Relaxed point defects in Ba2AsS3I (Pnma)

Each is one defect in a periodic cell, named by the atoms that it adds and removes. Nearby atoms may have rearranged, and its site needn't be the most stable one. Unless it was free, the lattice is the bulk crystal's, which may come from another functional.

One interstitial S atom (As8Ba16I8S25, charge -2), relaxed in r2SCAN+rVV10:
57
Lattice="0 6.963 -9.7023 0 -6.963 -9.7023 -12.4224 0 0" pbc="T T T"
S -6.048 0.214 -18.985
S -3.074 -0.476 -18.662
S -1.3 1.818 -16.572
Ba -4.645 1.488 -16.515
Ba -1.873 -2.051 -16.326
I -5.472 -1.853 -15.48
S -9.812 0.11 -15.335
As -11.208 -1.584 -14.902
As -1.13 1.66 -14.35
S -2.559 -0.022 -13.943
S -2.541 3.298 -13.781
S -2.692 -3.725 -13.746
I -6.869 1.818 -13.666
Ba -7.951 -1.633 -12.903
Ba -10.36 1.913 -12.772
S -11.226 -1.558 -12.672
S -4.997 -1.624 -11.696
S -4.786 4.904 -11.63
Ba -4.149 1.653 -11.55
Ba -4.23 -5.603 -11.381
Ba -1.778 -1.797 -11.348
Ba -1.575 4.993 -11.28
I -0.571 1.603 -10.701
I -0.751 -5.196 -10.629
S -9.193 -3.183 -10.456
S -8.789 0.257 -10.45
S -8.74 3.553 -10.366
As -7.571 -4.873 -9.953
As -7.311 1.867 -9.952
As -5.089 -1.788 -9.466
As -4.757 4.977 -9.349
S -3.649 -3.476 -9.088
S -3.615 -0.173 -8.957
S -3.244 3.203 -8.958
I -11.835 -1.538 -8.682
I -11.629 5.25 -8.736
Ba -10.788 -4.972 -8.112
Ba -10.641 1.872 -8.045
Ba -8.139 5.513 -7.965
Ba -8.282 -1.536 -7.874
S -7.698 -4.608 -7.702
S -7.41 1.767 -7.717
S -1.169 1.64 -6.7
Ba -2.068 -1.9 -6.638
Ba -4.448 1.658 -6.464
I -5.532 -1.753 -5.764
S -9.855 -3.21 -5.574
S -9.716 3.737 -5.586
S -9.85 0.092 -5.457
As -11.285 -1.585 -5.025
As -1.175 1.627 -4.464
S -2.546 -0.089 -4.067
I -6.894 1.825 -3.845
Ba -7.84 -1.513 -3.04
Ba -10.495 2.036 -3.007
S -11.091 -1.703 -2.797
S -9.119 0.453 -0.704

One interstitial S atom (As8Ba16I8S25), loosely relaxed in r2SCAN+rVV10:
57
Lattice="0 6.963 -9.7023 0 -6.963 -9.7023 -12.4224 0 0" pbc="T T T"
S -3.536 -0.07 -18.654
S -7.429 1.427 -17.405
S -1.123 1.721 -16.512
Ba -1.93 -1.709 -16.364
Ba -4.427 1.806 -16.215
I -5.424 -1.721 -15.497
S -9.795 -0.082 -15.214
As -11.209 -1.768 -14.797
As -1.056 1.768 -14.289
S -2.48 3.463 -13.871
S -2.586 -3.546 -13.825
S -2.532 0.143 -13.849
I -6.874 1.806 -13.658
Ba -7.897 -1.703 -12.954
Ba -10.373 1.808 -12.706
S -11.117 -1.826 -12.557
S -4.938 -1.273 -11.846
S -4.884 5.271 -11.651
Ba -4.138 1.891 -11.603
Ba -4.147 -5.272 -11.495
Ba -1.665 -1.686 -11.388
Ba -1.621 5.226 -11.302
I -0.589 -5.284 -10.653
I -0.661 1.74 -10.622
S -8.869 0.085 -10.42
S -8.696 3.408 -10.412
S -8.579 -3.587 -10.328
As -7.34 1.673 -9.967
As -7.328 -5.427 -9.943
As -5.403 -1.004 -9.715
As -4.976 5.234 -9.405
S -5.127 -3.27 -9.108
S -3.119 -3.53 -9.046
S -3.534 -0.09 -9.008
S -3.538 3.565 -8.972
I -11.646 -1.774 -8.788
I -11.641 5.182 -8.731
Ba -10.611 -5.241 -8.075
Ba -10.664 1.752 -8.069
Ba -8.15 5.207 -7.859
Ba -8.16 -1.663 -7.81
S -7.418 1.697 -7.723
S -1.2 1.743 -6.803
Ba -1.88 -1.671 -6.663
Ba -4.436 1.776 -6.458
I -5.399 -1.662 -5.757
S -9.721 -3.394 -5.59
S -9.748 3.558 -5.576
S -9.809 -0.055 -5.517
As -11.196 -1.772 -5.106
As -1.102 1.779 -4.56
S -2.506 0.092 -4.104
I -6.858 1.796 -3.885
Ba -7.864 -1.707 -3.215
Ba -10.34 1.823 -2.989
S -11.108 -1.842 -2.874
S -8.917 0.02 -0.743

One interstitial S atom (As8Ba16I8S25, charge +2), loosely relaxed in r2SCAN+rVV10:
57
Lattice="0 6.963 -9.7023 0 -6.963 -9.7023 -12.4224 0 0" pbc="T T T"
S -3.488 -0.106 -18.656
S -1.181 1.973 -16.527
Ba -1.886 -1.935 -16.438
Ba -4.19 1.373 -15.903
I -5.43 -1.833 -15.487
S -9.721 -0.059 -15.338
As -11.18 -1.704 -14.887
As -1.068 1.866 -14.288
S -2.291 0.009 -13.885
S -2.655 -3.578 -13.822
S -2.665 3.365 -13.78
I -6.842 1.752 -13.652
Ba -7.894 -1.7 -12.975
Ba -10.369 1.779 -12.774
S -11.084 -1.712 -12.64
S -4.897 -1.79 -11.676
S -4.949 5.324 -11.663
Ba -4.215 -5.354 -11.59
Ba -4.155 1.668 -11.528
Ba -1.549 -1.728 -11.419
Ba -1.673 5.198 -11.304
I -0.692 1.732 -10.665
I -0.835 -5.085 -10.54
S -8.819 0.116 -10.484
S -8.772 3.422 -10.485
As -7.439 -5.262 -10.294
S -8.732 -3.48 -10.313
As -7.358 1.755 -10.03
As -5.295 -1.428 -9.55
As -4.995 5.246 -9.427
S -3.465 -0.314 -9.004
S -3.606 3.513 -9.046
I -11.703 -1.681 -8.755
I -11.631 5.273 -8.809
S -4.753 -3.573 -8.667
Ba -10.687 -5.157 -8.077
Ba -10.757 1.793 -8.103
S -7.308 -5.628 -8.009
Ba -8.163 5.048 -7.893
Ba -8.316 -1.321 -7.775
S -7.442 1.802 -7.773
S -6.393 -3.868 -7.416
S -1.246 1.751 -6.807
Ba -1.964 -1.77 -6.583
Ba -4.458 1.765 -6.493
I -5.445 -1.44 -5.674
S -9.632 -3.347 -5.634
S -9.785 3.553 -5.592
S -9.998 0.023 -5.457
As -11.228 -1.821 -5.117
As -1.137 1.787 -4.562
S -2.475 0.061 -4.093
I -6.986 1.825 -3.933
Ba -7.939 -1.698 -3.242
Ba -10.511 1.9 -2.97
S -11.162 -1.926 -2.892
S -8.948 0.089 -0.758

One interstitial S atom (As8Ba16I8S25, charge -1, atomic moments summing to 0.6 μB), loosely relaxed in r2SCAN+rVV10:
57
Lattice="0 6.963 -9.7023 0 -6.963 -9.7023 -12.4224 0 0" pbc="T T T"
S -3.536 -0.057 -18.683
S -7.489 1.366 -17.417
S -1.124 1.628 -16.505
Ba -1.946 -1.676 -16.351
Ba -4.441 1.821 -16.257
I -5.435 -1.718 -15.51
S -9.782 -0.123 -15.22
As -11.214 -1.79 -14.787
As -1.045 1.747 -14.286
S -2.457 3.458 -13.903
S -2.566 -3.508 -13.809
S -2.515 0.134 -13.795
I -6.867 1.783 -13.656
Ba -7.86 -1.742 -12.93
Ba -10.358 1.777 -12.725
S -11.115 -1.845 -12.55
S -4.899 -1.377 -11.774
S -4.904 5.252 -11.66
Ba -4.128 1.871 -11.586
Ba -4.196 -5.118 -11.41
Ba -1.69 -1.672 -11.311
Ba -1.657 5.25 -11.327
I -0.608 -5.245 -10.647
I -0.629 1.773 -10.63
S -8.663 -3.656 -10.36
S -8.758 0.076 -10.44
S -8.84 3.403 -10.42
As -7.37 -5.472 -9.954
As -7.29 1.737 -10.012
As -5.42 -0.659 -9.736
As -4.983 5.25 -9.418
S -5.236 -3.455 -8.982
S -3.452 0.029 -8.984
S -3.538 3.591 -8.975
S -3.194 -3.445 -8.944
I -11.606 -1.764 -8.786
I -11.681 5.174 -8.732
Ba -10.632 -5.269 -8.084
Ba -10.61 1.712 -8.09
Ba -8.002 -1.772 -7.89
Ba -8.174 5.164 -7.886
S -7.363 1.744 -7.762
S -1.163 1.768 -6.78
Ba -1.887 -1.615 -6.667
Ba -4.411 1.809 -6.452
I -5.365 -1.643 -5.717
S -9.713 -3.422 -5.617
S -9.715 -0.097 -5.561
S -9.764 3.526 -5.575
As -11.163 -1.768 -5.168
As -1.108 1.798 -4.536
S -2.546 0.138 -4.092
I -6.862 1.779 -3.889
Ba -7.886 -1.744 -3.204
Ba -10.361 1.762 -3.013
S -11.137 -1.823 -2.933
S -8.966 -0.021 -0.757

One interstitial S atom (As8Ba16I8S25, charge +1, atomic moments summing to 0.7 μB), loosely relaxed in r2SCAN+rVV10:
57
Lattice="0 6.963 -9.7023 0 -6.963 -9.7023 -12.4224 0 0" pbc="T T T"
S -3.535 -0.088 -18.649
S -1.151 1.767 -16.527
Ba -1.916 -1.76 -16.376
Ba -4.41 1.702 -16.121
I -5.421 -1.74 -15.487
S -9.776 -0.065 -15.244
As -11.191 -1.755 -14.826
As -1.076 1.776 -14.298
S -2.529 0.125 -13.859
S -2.5 3.455 -13.865
S -2.61 -3.559 -13.816
I -6.884 1.796 -13.638
Ba -7.91 -1.689 -12.97
Ba -10.368 1.809 -12.714
S -11.115 -1.8 -12.586
S -4.951 -1.352 -11.806
S -4.875 5.261 -11.657
Ba -4.138 1.879 -11.592
Ba -4.135 -5.372 -11.55
Ba -1.636 -1.684 -11.409
Ba -1.604 5.209 -11.297
I -0.621 -5.244 -10.642
I -0.665 1.735 -10.639
S -8.861 0.094 -10.429
S -8.691 3.415 -10.424
S -8.636 -3.545 -10.326
As -7.337 1.681 -9.973
As -7.374 -5.342 -9.923
As -5.39 -0.989 -9.684
As -4.971 5.217 -9.407
S -5.101 -3.305 -9.094
S -3.14 -3.599 -8.997
S -3.501 -0.115 -9.013
S -3.536 3.549 -8.976
I -11.665 -1.754 -8.793
I -11.618 5.22 -8.743
Ba -10.628 -5.216 -8.067
Ba -10.671 1.766 -8.08
Ba -8.136 5.198 -7.864
Ba -8.209 -1.613 -7.797
S -7.403 -5.451 -7.694
S -7.423 1.706 -7.728
S -1.209 1.753 -6.802
Ba -1.861 -1.651 -6.633
Ba -4.449 1.771 -6.462
I -5.387 -1.711 -5.813
S -9.721 -3.382 -5.583
S -9.736 3.563 -5.583
S -9.816 -0.035 -5.518
As -11.194 -1.755 -5.097
As -1.108 1.784 -4.56
S -2.487 0.074 -4.104
I -6.871 1.787 -3.871
Ba -7.852 -1.716 -3.234
Ba -10.36 1.824 -3.003
S -11.089 -1.811 -2.865
S -8.87 0.043 -0.738

S in place of one I atom (As8Ba16I7S25, charge -1), loosely relaxed in r2SCAN+rVV10:
56
Lattice="0 6.963 -9.7023 0 -6.963 -9.7023 -12.4224 0 0" pbc="T T T"
S -3.64 -0.054 -18.616
S -1.306 1.758 -16.531
Ba -1.998 -1.744 -16.416
Ba -4.713 1.719 -15.955
I -5.477 -1.791 -15.504
S -9.853 -0.06 -15.328
As -11.248 -1.753 -14.853
As -1.174 1.736 -14.297
S -2.584 -3.572 -13.853
S -2.608 0.056 -13.853
S -2.638 3.385 -13.828
S -6.979 1.728 -13.373
Ba -7.848 -1.464 -12.956
Ba -10.275 1.76 -12.767
S -11.14 -1.757 -12.618
S -4.934 -1.826 -11.676
Ba -4.42 1.705 -11.658
S -4.939 5.331 -11.68
Ba -4.215 -5.245 -11.533
Ba -1.706 -1.728 -11.347
Ba -1.711 5.174 -11.346
I -0.713 -5.234 -10.696
I -0.684 1.723 -10.698
S -8.762 -3.54 -10.434
S -8.881 0.07 -10.362
S -8.833 3.401 -10.329
As -7.375 -5.246 -9.988
As -7.401 1.713 -9.972
As -5.04 -1.766 -9.437
As -5.041 5.244 -9.443
S -3.622 3.546 -9.059
S -3.584 -0.103 -9.035
S -3.675 -3.463 -8.923
I -11.714 -1.756 -8.786
I -11.704 5.234 -8.791
Ba -10.731 -5.215 -8.13
Ba -10.701 1.742 -8.085
Ba -8.19 -1.723 -7.863
Ba -8.191 5.275 -7.877
S -7.513 -5.284 -7.743
S -7.453 1.674 -7.707
S -1.243 1.762 -6.857
Ba -1.997 -1.814 -6.707
Ba -4.482 1.722 -6.514
I -5.475 -1.738 -5.788
S -9.798 -3.423 -5.651
S -9.832 -0.099 -5.563
S -9.774 3.582 -5.615
As -11.249 -1.785 -5.137
As -1.133 1.741 -4.621
S -2.557 0.063 -4.17
I -6.9 1.734 -3.927
Ba -7.856 -1.999 -3.244
Ba -10.353 1.79 -3.05
S -11.147 -1.852 -2.905
S -8.811 0.063 -0.782

S in place of one I atom (As8Ba16I7S25, charge +1), relaxed in r2SCAN+rVV10:
56
Lattice="0 6.963 -9.7023 0 -6.963 -9.7023 -12.4224 0 0" pbc="T T T"
S -3.629 -0.063 -18.656
S -1.279 1.735 -16.497
Ba -1.961 -1.704 -16.379
Ba -4.518 1.738 -16.132
I -5.517 -1.67 -15.42
S -9.813 -0.014 -15.229
As -11.185 -1.775 -14.891
As -1.256 1.73 -14.255
S -2.65 -3.564 -13.845
S -2.67 0.059 -13.813
S -2.71 3.37 -13.795
Ba -7.944 -1.654 -12.884
Ba -10.615 1.86 -12.833
S -11.193 -1.886 -12.668
S -7.234 1.73 -12.61
S -4.963 -1.736 -11.607
S -4.968 5.197 -11.629
Ba -4.23 -5.251 -11.544
Ba -4.239 1.675 -11.415
Ba -1.711 -1.79 -11.323
Ba -1.719 5.215 -11.329
I -0.703 -5.257 -10.679
I -0.733 1.731 -10.632
As -7.922 1.654 -10.523
S -8.798 -3.545 -10.446
S -9.375 0.061 -10.421
S -9.048 3.468 -10.226
As -7.362 -5.204 -9.996
As -4.945 -1.778 -9.361
As -5.009 5.188 -9.388
S -3.552 -3.49 -8.974
S -6.458 1.243 -9.033
S -3.492 3.591 -8.952
S -3.417 -0.181 -8.908
I -11.687 -1.793 -8.764
I -11.677 5.268 -8.775
Ba -10.739 -5.192 -8.094
Ba -8.118 -1.75 -7.951
Ba -10.851 1.771 -7.998
Ba -8.158 5.459 -7.832
S -7.462 -5.19 -7.74
S -1.276 1.788 -6.814
Ba -1.951 -1.843 -6.648
Ba -4.417 1.731 -6.48
I -5.521 -1.815 -5.73
S -9.679 -3.4 -5.614
S -9.704 -0.06 -5.622
S -9.648 3.592 -5.643
As -11.145 -1.741 -5.199
As -1.188 1.754 -4.572
S -2.601 0.059 -4.163
I -6.906 1.741 -3.988
Ba -7.905 -1.797 -3.18
Ba -10.41 1.763 -3.073
S -11.15 -1.735 -2.959
S -8.812 0.105 -0.747

S in place of one I atom (As8Ba16I7S25, atomic moments summing to 0.6 μB), loosely relaxed in r2SCAN+rVV10:
56
Lattice="0 6.963 -9.7023 0 -6.963 -9.7023 -12.4224 0 0" pbc="T T T"
S -3.579 -0.075 -18.666
S -1.261 1.753 -16.531
Ba -1.972 -1.766 -16.405
Ba -4.524 1.719 -16.13
I -5.486 -1.702 -15.457
S -9.792 -0.056 -15.287
As -11.205 -1.756 -14.863
As -1.185 1.735 -14.292
S -2.611 0.058 -13.855
S -2.607 -3.571 -13.848
S -2.646 3.381 -13.836
Ba -7.907 -1.587 -12.905
S -7.144 1.734 -12.843
Ba -10.443 1.768 -12.768
S -11.167 -1.797 -12.629
S -4.949 -1.758 -11.666
S -4.948 5.277 -11.672
Ba -4.214 -5.252 -11.56
Ba -4.293 1.701 -11.586
Ba -1.705 -1.756 -11.339
Ba -1.709 5.194 -11.342
I -0.701 -5.231 -10.675
I -0.734 1.723 -10.644
S -8.754 -3.551 -10.423
S -9.066 0.044 -10.386
S -9.005 3.431 -10.345
As -7.625 1.711 -10.239
As -7.345 -5.24 -9.98
As -5.018 -1.759 -9.427
As -5.024 5.237 -9.435
S -3.608 -3.445 -8.98
S -3.562 -0.105 -9.001
S -3.606 3.547 -9.025
I -11.709 -1.792 -8.781
I -11.703 5.256 -8.78
Ba -10.697 -5.218 -8.112
Ba -10.728 1.742 -8.046
Ba -8.165 -1.724 -7.874
S -7.334 1.664 -7.942
Ba -8.167 5.262 -7.87
S -7.449 -5.268 -7.734
S -1.25 1.769 -6.838
Ba -1.972 -1.788 -6.696
Ba -4.475 1.718 -6.505
I -5.487 -1.816 -5.756
S -9.743 -3.43 -5.613
S -9.78 -0.093 -5.564
S -9.729 3.57 -5.598
As -11.206 -1.779 -5.155
As -1.15 1.744 -4.598
S -2.571 0.059 -4.169
I -6.911 1.732 -3.964
Ba -7.902 -1.891 -3.198
Ba -10.38 1.766 -3.04
S -11.166 -1.797 -2.92
S -8.793 0.073 -0.748

One interstitial I atom (As8Ba16I9S24, charge -1), loosely relaxed in r2SCAN+rVV10:
57
Lattice="0 6.963 -9.7023 0 -6.963 -9.7023 -12.4224 0 0" pbc="T T T"
S -3.618 -0.025 -18.751
S -7.49 1.372 -17.457
Ba -1.976 -1.719 -16.352
S -0.988 1.25 -16.4
Ba -4.465 1.894 -16.282
I -5.455 -1.701 -15.524
S -9.734 -0.113 -15.256
As -11.189 -1.755 -14.831
As -1.062 1.643 -14.24
S -2.425 3.444 -14.035
S -2.657 0.154 -13.77
S -2.53 -3.404 -13.721
I -6.86 1.761 -13.675
Ba -7.866 -1.735 -12.924
Ba -10.36 1.756 -12.741
S -11.08 -1.779 -12.583
S -4.859 -1.462 -11.79
S -4.93 5.153 -11.696
Ba -4.161 1.872 -11.576
Ba -4.239 -4.901 -11.369
Ba -1.548 -1.491 -11.364
Ba -1.708 5.195 -11.375
I -0.463 -5.608 -10.813
I -0.651 1.831 -10.615
S -8.721 3.373 -10.455
S -8.889 -3.657 -10.378
S -8.813 0.077 -10.449
As -7.426 -5.343 -9.991
As -7.314 1.683 -9.994
As -5.375 -1.108 -9.65
As -5.021 5.237 -9.463
S -5.677 -3.224 -8.97
S -3.491 -0.047 -8.982
S -3.552 3.603 -8.976
I -2.409 -3.517 -8.809
I -11.561 -1.61 -8.741
I -11.678 5.113 -8.746
Ba -10.651 -5.293 -8.134
Ba -10.617 1.748 -8.066
Ba -8.15 -1.737 -7.88
Ba -8.174 5.183 -7.92
S -7.408 1.737 -7.749
S -1.2 1.893 -6.728
Ba -1.81 -1.276 -6.519
Ba -4.477 1.823 -6.473
I -5.385 -1.586 -5.712
S -9.74 -3.459 -5.642
S -9.737 3.55 -5.585
S -9.737 -0.109 -5.507
As -11.162 -1.81 -5.124
As -1.143 1.872 -4.465
S -2.668 0.277 -4.001
I -6.842 1.807 -3.878
Ba -7.876 -1.75 -3.246
Ba -10.313 1.776 -3.065
S -11.122 -1.945 -2.902
S -8.898 -0.031 -0.807

One interstitial I atom (As8Ba16I9S24, charge +1), loosely relaxed in r2SCAN+rVV10:
57
Lattice="0 6.963 -9.7023 0 -6.963 -9.7023 -12.4224 0 0" pbc="T T T"
S -3.443 -0.028 -18.657
S -1.381 1.918 -16.491
Ba -2.079 -1.664 -16.293
Ba -4.618 1.789 -16.159
I -5.574 -1.701 -15.525
S -9.959 -0.042 -15.326
As -11.331 -1.754 -14.853
As -1.297 1.903 -14.261
S -2.715 -3.422 -13.779
S -2.602 0.129 -13.832
S -2.826 3.477 -13.795
I -7.111 1.781 -13.602
Ba -7.989 -1.702 -12.914
Ba -10.681 1.518 -12.778
S -11.24 -1.719 -12.602
Ba -4.323 1.594 -11.651
S -5.024 -1.645 -11.624
Ba -4.276 -5.011 -11.514
Ba -1.828 5.369 -11.399
Ba -1.766 -1.643 -11.272
I -0.814 -5.049 -10.669
I -0.909 1.939 -10.578
I -9.457 3.544 -10.473
S -8.933 -3.496 -10.411
S -8.83 0.113 -10.331
As -7.478 -5.147 -9.974
S -6.599 3.324 -9.933
As -5.241 5.785 -9.556
As -6.949 0.917 -9.52
As -5.108 -1.593 -9.373
S -4.568 3.548 -9.187
S -3.75 -3.334 -8.923
S -3.585 0.007 -8.927
I -11.793 -1.648 -8.757
I -11.944 5.474 -8.7
Ba -10.868 -5.123 -8.078
Ba -10.873 1.714 -7.959
Ba -8.314 5.426 -7.859
S -7.588 -5.204 -7.72
Ba -8.351 -1.904 -7.746
S -7.516 1.217 -7.441
S -1.41 2.056 -6.864
Ba -2.091 -1.744 -6.667
Ba -4.576 1.754 -6.331
I -5.558 -1.742 -5.755
S -9.906 -0.074 -5.581
S -9.832 3.604 -5.597
S -10.074 -3.393 -5.419
As -11.439 -1.63 -5.087
As -1.256 1.927 -4.623
S -2.649 0.218 -4.204
I -7.023 1.86 -3.855
Ba -8.038 -1.654 -3.289
Ba -10.524 1.8 -3.032
S -11.378 -1.396 -2.889
S -5.048 -1.141 -2.042
S -8.881 0.146 -0.751

One interstitial I atom (As8Ba16I9S24, charge +3), loosely relaxed in r2SCAN+rVV10:
57
Lattice="0 6.963 -9.7023 0 -6.963 -9.7023 -12.4224 0 0" pbc="T T T"
S -3.677 -0.011 -18.702
Ba -2.118 -1.8 -16.454
Ba -4.783 1.779 -16.233
I -5.566 -1.701 -15.536
S -10.822 1.531 -15.498
S -9.632 -0.161 -15.23
As -11.357 -1.724 -14.718
As -1.423 1.849 -13.97
S -2.68 -3.507 -13.888
S -2.765 0.129 -13.854
S -2.853 3.485 -13.809
I -7.096 1.757 -13.601
Ba -7.846 -1.739 -12.904
S -11.23 -1.744 -12.539
Ba -10.513 1.703 -12.413
S -4.991 -1.697 -11.729
S -5.017 5.331 -11.709
Ba -4.319 -5.197 -11.623
Ba -4.412 1.767 -11.532
Ba -1.834 -1.719 -11.315
Ba -1.839 5.267 -11.285
I -0.847 -5.202 -10.917
S -8.799 -3.561 -10.602
I -0.896 1.763 -10.601
S -8.882 0.036 -10.398
S -8.887 3.377 -10.376
As -7.427 -5.272 -10.097
As -7.459 1.703 -9.898
As -5.133 -1.702 -9.496
As -5.113 5.304 -9.476
S -3.726 -3.374 -9.026
S -3.729 -0.019 -9.029
S -3.727 3.599 -9.034
Ba -10.715 -5.142 -8.766
I -11.779 -1.717 -8.765
I -11.748 5.307 -8.722
Ba -8.2 -1.791 -7.997
Ba -10.774 1.734 -8.044
Ba -8.185 5.245 -8.014
S -7.646 -5.271 -7.855
S -7.592 1.675 -7.673
I -1.339 -5.09 -7.11
S -1.33 1.802 -6.895
Ba -2.159 -1.567 -6.761
Ba -4.609 1.781 -6.508
I -5.588 -1.73 -5.834
S -9.853 -3.575 -5.671
S -9.789 3.751 -5.581
S -9.877 -0.475 -5.542
As -11.476 -1.92 -4.973
As -1.242 1.8 -4.648
S -2.639 0.112 -4.18
I -7.045 1.712 -4.001
Ba -7.897 -1.8 -3.208
Ba -10.459 1.725 -3.224
S -11.255 -1.96 -2.808
S -8.887 0.055 -0.897

One interstitial I atom (As8Ba16I9S24, atomic moments summing to 0.5 μB), loosely relaxed in r2SCAN+rVV10:
57
Lattice="0 6.963 -9.7023 0 -6.963 -9.7023 -12.4224 0 0" pbc="T T T"
S -3.773 -0.077 -18.719
Ba -8.377 -1.35 -17.405
S -1.43 1.782 -16.495
Ba -2.102 -1.595 -16.348
Ba -4.653 1.816 -16.17
I -5.617 -1.607 -15.454
S -10.115 0.063 -15.224
As -11.421 -1.72 -14.818
As -1.316 1.818 -14.251
S -2.671 -3.477 -13.886
S -2.733 0.146 -13.786
S -2.779 3.471 -13.816
I -7.073 1.835 -13.584
Ba -8.064 -1.639 -12.917
Ba -10.599 1.841 -12.704
S -11.319 -1.755 -12.59
S -5.085 -1.707 -11.669
Ba -4.344 -5.042 -11.59
Ba -4.339 1.779 -11.492
Ba -1.876 5.327 -11.359
Ba -1.851 -1.696 -11.297
I -0.878 -5.178 -10.658
I -0.788 1.737 -10.632
S -8.926 -3.444 -10.452
S -9.134 0.03 -10.409
I -8.732 3.608 -10.338
As -7.569 -5.159 -10.003
As -7.156 0.79 -9.737
As -5.636 5.941 -9.706
As -5.191 -1.703 -9.419
S -5.351 3.681 -9.098
S -3.706 -3.383 -8.975
S -3.732 -0.05 -8.975
S -3.319 3.481 -8.975
I -11.898 -1.734 -8.725
I -11.88 5.295 -8.741
Ba -10.939 -5.118 -8.105
Ba -10.785 1.75 -8.04
Ba -8.387 -1.811 -7.829
S -7.651 -5.119 -7.74
S -7.562 1.273 -7.628
S -1.3 1.698 -6.808
Ba -2.145 -1.676 -6.679
Ba -4.58 1.823 -6.489
I -5.605 -1.714 -5.816
S -9.873 3.676 -5.597
S -10.027 -3.353 -5.55
S -10.045 -0.023 -5.537
As -11.476 -1.692 -5.088
As -1.259 1.776 -4.587
S -2.753 0.169 -4.137
I -7.09 1.895 -3.947
Ba -8.112 -1.501 -3.394
Ba -10.597 1.883 -3.019
S -11.349 -1.706 -2.862
S -5.163 -1.288 -2.137
S -9.087 0.22 -0.728

One interstitial I atom (As8Ba16I9S24, charge +2, atomic moments summing to 0.6 μB), loosely relaxed in r2SCAN+rVV10:
57
Lattice="0 6.963 -9.7023 0 -6.963 -9.7023 -12.4224 0 0" pbc="T T T"
S -3.689 -0.056 -18.704
I -1.285 1.781 -16.78
Ba -2.124 -1.862 -16.461
Ba -4.748 1.753 -16.226
I -5.571 -1.732 -15.516
S -10.545 1.65 -15.418
S -9.768 -0.383 -15.287
As -11.416 -1.9 -14.747
As -1.376 1.783 -14.005
S -2.699 -3.542 -13.876
S -2.759 0.088 -13.867
S -2.804 3.439 -13.856
I -7.13 1.739 -13.651
Ba -7.934 -1.753 -12.929
S -11.27 -1.864 -12.547
Ba -10.547 1.803 -12.44
S -5.03 -1.711 -11.722
S -5.033 5.29 -11.72
Ba -4.312 -5.216 -11.599
Ba -4.412 1.743 -11.566
Ba -1.842 -1.745 -11.328
Ba -1.843 5.249 -11.322
I -0.859 -5.221 -10.825
I -0.918 1.749 -10.612
S -8.758 -3.551 -10.518
S -8.926 0.068 -10.434
S -8.85 3.424 -10.425
As -7.375 -5.256 -10.025
As -7.465 1.715 -9.969
As -5.147 -1.719 -9.488
As -5.14 5.269 -9.486
S -3.723 -3.384 -9.016
S -3.735 -0.039 -9.034
S -3.756 3.561 -9.047
I -11.777 -1.738 -8.788
I -11.756 5.239 -8.781
Ba -10.649 -5.201 -8.653
Ba -10.816 1.741 -8.092
Ba -8.225 -1.691 -7.966
Ba -8.205 5.177 -7.967
S -7.602 -5.267 -7.794
S -7.576 1.711 -7.738
S -1.352 1.766 -6.875
Ba -2.13 -1.587 -6.758
Ba -4.615 1.757 -6.509
I -5.572 -1.732 -5.831
S -9.802 -3.194 -5.612
S -9.892 -0.116 -5.59
S -9.858 3.555 -5.594
As -11.424 -1.655 -5.061
As -1.257 1.763 -4.623
S -2.685 0.092 -4.176
I -7.011 1.739 -3.977
Ba -7.934 -1.73 -3.253
Ba -10.473 1.735 -3.101
S -11.271 -1.708 -2.854
S -8.81 0.051 -0.832

One As vacancy (As7Ba16I8S24, charge -3), loosely relaxed in r2SCAN+rVV10:
55
Lattice="0 6.963 -9.7023 0 -6.963 -9.7023 -12.4224 0 0" pbc="T T T"
S -3.554 -0.076 -18.674
S -1.205 1.748 -16.484
Ba -1.996 -1.797 -16.353
Ba -4.457 1.74 -16.161
I -5.503 -1.72 -15.465
S -9.823 -0.153 -15.223
As -11.277 -1.846 -14.887
As -1.153 1.742 -14.247
S -2.618 -3.57 -13.806
S -2.626 0.093 -13.807
S -2.629 3.387 -13.803
I -6.912 1.74 -13.649
Ba -8.013 -1.717 -12.853
S -11.282 -2.011 -12.659
Ba -10.343 1.752 -12.626
S -4.945 -1.759 -11.672
S -4.943 5.258 -11.671
Ba -4.205 -5.226 -11.514
Ba -4.412 1.737 -11.446
Ba -1.708 -1.753 -11.323
Ba -1.708 5.234 -11.325
I -0.76 1.739 -10.661
I -0.678 -5.221 -10.595
S -9.011 -0.061 -10.607
S -8.995 3.547 -10.606
S -8.739 -3.549 -10.317
As -7.317 -5.223 -9.884
As -5.009 -1.748 -9.435
As -5.011 5.236 -9.434
S -3.558 -3.405 -8.977
S -3.565 -0.085 -8.993
S -3.569 3.568 -8.998
I -11.754 -1.808 -8.745
I -11.76 5.296 -8.747
Ba -10.43 1.747 -8.411
Ba -10.568 -5.221 -8.015
Ba -8.149 -1.371 -8.002
Ba -8.152 4.861 -8.002
S -7.375 -5.228 -7.655
S -7.362 1.742 -7.694
S -1.24 1.747 -6.82
Ba -1.996 -1.691 -6.649
Ba -4.666 1.742 -6.514
I -5.505 -1.761 -5.767
S -9.85 3.474 -5.65
S -9.854 0.011 -5.649
S -9.82 -3.325 -5.528
As -11.276 -1.637 -5.185
As -1.162 1.743 -4.594
S -2.615 0.088 -4.107
I -6.941 1.746 -3.789
Ba -8.007 -1.758 -3.15
S -11.278 -1.48 -2.956
Ba -10.41 1.742 -3.019
S -8.745 0.073 -0.619
